Relaxed point defects in Y5Ir13 (P-6m2)

Each is one defect in a periodic cell, named by the atoms that it adds and removes. Nearby atoms may have rearranged, and its site needn't be the most stable one. Unless it was free, the lattice is the bulk crystal's, which may come from another functional.

One Ir vacancy (Ir51Y20), relaxed in r2SCAN:
71
Lattice="-10.582 0 0 5.291 -9.1643 0 0 0 13.082" pbc="T T T"
Ir -5.236 -9.133 0
Ir -0.055 -9.133 0
Ir 2.646 -7.549 0
Y -5.187 -6.17 0
Y -0.104 -6.17 0
Ir -2.646 -4.645 0
Ir 2.646 -4.582 0
Ir -5.367 -3.099 0
Ir 0.076 -3.099 0
Y -2.646 -1.527 0
Y -7.937 -1.407 0
Ir 1.327 -8.402 2.12
Ir 3.964 -8.402 2.12
Ir -3.969 -3.814 2.12
Ir -1.322 -3.814 2.12
Ir -5.288 -1.53 2.12
Ir -0.003 -1.53 2.12
Ir -3.935 -8.382 2.156
Ir -1.356 -8.382 2.156
Ir -2.646 -6.147 2.156
Ir 2.646 -6.105 2.179
Ir -6.618 -3.821 2.179
Ir 1.327 -3.821 2.179
Y -5.302 -6.103 3.577
Y 0.011 -6.103 3.577
Y -7.937 -1.54 3.577
Y -2.646 -1.527 3.554
Ir -5.271 -9.153 4.37
Ir -0.02 -9.153 4.37
Ir -2.646 -4.605 4.37
Ir 2.646 -4.582 4.417
Y 2.646 -7.651 4.901
Y -2.646 -7.637 4.934
Y -5.279 -3.048 4.901
Y -0.012 -3.048 4.901
Ir -5.285 -7.598 6.541
Ir -0.006 -7.598 6.541
Ir -6.576 -5.368 6.541
Ir -4 -5.37 6.541
Ir -1.291 -5.37 6.541
Ir 1.285 -5.368 6.541
Ir -7.937 -3.011 6.541
Ir -2.646 -3.023 6.541
Ir -9.222 -0.779 6.541
Ir -6.651 -0.779 6.541
Ir -3.941 -0.78 6.541
Ir -1.35 -0.78 6.541
Y -2.646 -7.637 8.148
Y 2.646 -7.651 8.181
Y -5.279 -3.048 8.181
Y -0.012 -3.048 8.181
Ir -5.271 -9.153 8.712
Ir -0.02 -9.153 8.712
Ir -2.646 -4.605 8.712
Ir 2.646 -4.582 8.665
Y -5.302 -6.103 9.505
Y 0.011 -6.103 9.505
Y -7.937 -1.54 9.505
Y -2.646 -1.527 9.528
Ir -3.935 -8.382 10.926
Ir -1.356 -8.382 10.926
Ir -2.646 -6.147 10.926
Ir 2.646 -6.105 10.903
Ir -6.618 -3.821 10.903
Ir 1.327 -3.821 10.903
Ir 1.327 -8.402 10.962
Ir 3.964 -8.402 10.962
Ir -3.969 -3.814 10.962
Ir -1.322 -3.814 10.962
Ir -5.288 -1.53 10.962
Ir -0.003 -1.53 10.962
